Relaxed crystal structures

NH4TiOF3 (Pma2), relaxed in r2SCAN+rVV10:
{"group": "Pma2", "cell": {"a": 7.246, "b": 6.237, "c": 3.904}, "sites": [["N", "2c", 0.25, 0.4238, 0], ["H", "2c", 0.25, 0.2909, 0.1621], ["H", "2c", 0.25, 0.5604, 0.1455], ["H", "4d", 0.1369, 0.4196, 0.8426], ["Ti", "2a", 0, 0, 0.499], ["O", "2c", 0.25, 0.07, 0.4601], ["F", "2a", 0, 0, 0.9922], ["F", "4d", 0.0534, 0.705, 0.5198]]}

Mn3TiO2N2 (Pmn21), relaxed in r2SCAN+rVV10:
{"group": "Pmn2_1", "cell": {"a": 6.511, "b": 5.696, "c": 5.347}, "sites": [["Mn", "4b", 0.2522, 0.3598, 0.995], ["Mn", "2a", 0.5, 0.8262, 0.9876], ["Ti", "2a", 0, 0.8405, -0.0071], ["N", "4b", 0.2331, 0.6895, 0.867], ["O", "2a", 0, 0.1558, 0.8761], ["O", "2a", 0.5, 0.1704, 0.8488]]}

MnTiO3 (R3c), relaxed in r2SCAN+rVV10:
{"group": "R3c", "cell": {"a": 5.158, "c": 13.738}, "sites": [["Mn", "6a", 0, 0, 0.279], ["Ti", "6a", 0, 0, -0.001], ["O", "18b", 0.0522, 0.343, 0.0619]]}

NiTiO3 (R3c), relaxed in r2SCAN+rVV10:
{"group": "R3c", "cell": {"a": 4.988, "c": 13.79}, "sites": [["Ni", "6a", 0, 0, 0.286], ["Ti", "6a", 0, 0, -0.0087], ["O", "18b", 0.033, 0.3468, 0.0522]]}

CaTcO3 (Pnma), relaxed in r2SCAN+rVV10:
{"group": "Pnma", "cell": {"a": 5.547, "b": 7.702, "c": 5.38}, "sites": [["Ca", "4c", 0.0546, 0.25, 0.9868], ["Tc", "4b", 0, 0, 0.5], ["O", "4c", 0.4728, 0.25, 0.0931], ["O", "8d", 0.2966, 0.0478, 0.6997]]}

Ra2TiTcO6 (Amm2), relaxed in r2SCAN+rVV10:
{"group": "Amm2", "cell": {"a": 8.103, "b": 5.752, "c": 5.766}, "sites": [["Ra", "4c", 0.2505, 0, 0], ["Ti", "2b", 0.5, 0, 0.5199], ["Tc", "2a", 0, 0, 0.4966], ["O", "4c", 0.2537, 0, 0.4942], ["O", "4e", 0.5, 0.2573, 0.2337], ["O", "4d", 0, 0.2503, 0.247]]}

Ra2TiTcO6 (Amm2), relaxed in r2SCAN:
{"group": "Amm2", "cell": {"a": 8.125, "b": 5.779, "c": 5.797}, "sites": [["Ra", "4c", 0.2502, 0, 0], ["Ti", "2b", 0.5, 0, 0.5218], ["Tc", "2a", 0, 0, 0.4961], ["O", "4c", 0.2535, 0, 0.4934], ["O", "4e", 0.5, 0.2586, 0.2316], ["O", "4d", 0, 0.2504, 0.2465]]}

Ra2TiTcO6 (Amm2), relaxed in r2SCAN+rVV10:
{"group": "Amm2", "cell": {"a": 16.176, "b": 5.763, "c": 5.779}, "sites": [["Ra", "2a", 0, 0, 0], ["Ra", "4c", 0.2507, 0, 0.0037], ["Ra", "2b", 0.5, 0, 0.0079], ["Tc", "4c", 0.126, 0, 0.4998], ["Ti", "4c", 0.3759, 0, 0.5254], ["O", "2a", 0, 0, 0.5005], ["O", "4c", 0.2524, 0, 0.497], ["O", "2b", 0.5, 0, 0.495], ["O", "8f", 0.1258, 0.2502, 0.2502], ["O", "8f", 0.3757, 0.2584, 0.2367]]}

Ba4Mn2Ti3As2O9 (I4mm), relaxed in r2SCAN+rVV10:
{"group": "I4mm", "cell": {"a": 3.966, "c": 40.055}, "sites": [["Mn", "4b", 0, 0.5, 0], ["As", "2a", 0, 0, 0.5393], ["As", "2a", 0, 0, 0.9624], ["Ba", "2a", 0, 0, 0.0812], ["Ba", "2a", 0, 0, 0.1868], ["Ba", "2a", 0, 0, 0.2909], ["Ba", "2a", 0, 0, 0.3985], ["Ti", "2a", 0, 0, 0.6362], ["Ti", "2a", 0, 0, 0.7397], ["Ti", "2a", 0, 0, 0.8433], ["O", "4b", 0, 0.5, 0.1284], ["O", "4b", 0, 0.5, 0.2338], ["O", "4b", 0, 0.5, 0.3384], ["O", "2a", 0, 0, 0.6803], ["O", "2a", 0, 0, 0.7841], ["O", "2a", 0, 0, 0.8873]]}

RaBaTiTcO6 (Cm), relaxed in r2SCAN+rVV10:
{"group": "Cm", "cell": {"a": 5.726, "b": 5.714, "c": 16.085, "beta": 90.04}, "sites": [["Ra", "2a", 0, 0, 0], ["Ra", "2a", 0.0035, 0, 0.254], ["Ba", "2a", 0.008, 0, 0.5029], ["Ba", "2a", 0.0039, 0, 0.7486], ["Tc", "2a", 0.5001, 0, 0.1276], ["Tc", "2a", 0.4996, 0, 0.8727], ["Ti", "2a", 0.5223, 0, 0.3806], ["Ti", "2a", 0.522, 0, 0.6256], ["O", "2a", 0.5004, 0, 0.0001], ["O", "2a", 0.4985, 0, 0.2551], ["O", "2a", 0.4936, 0, 0.5026], ["O", "2a", 0.4966, 0, 0.7474], ["O", "4b", 0.2504, 0.2501, 0.1273], ["O", "4b", 0.2498, 0.2502, 0.8714], ["O", "4b", 0.239, 0.2561, 0.381], ["O", "4b", 0.2397, 0.2556, 0.6255]]}
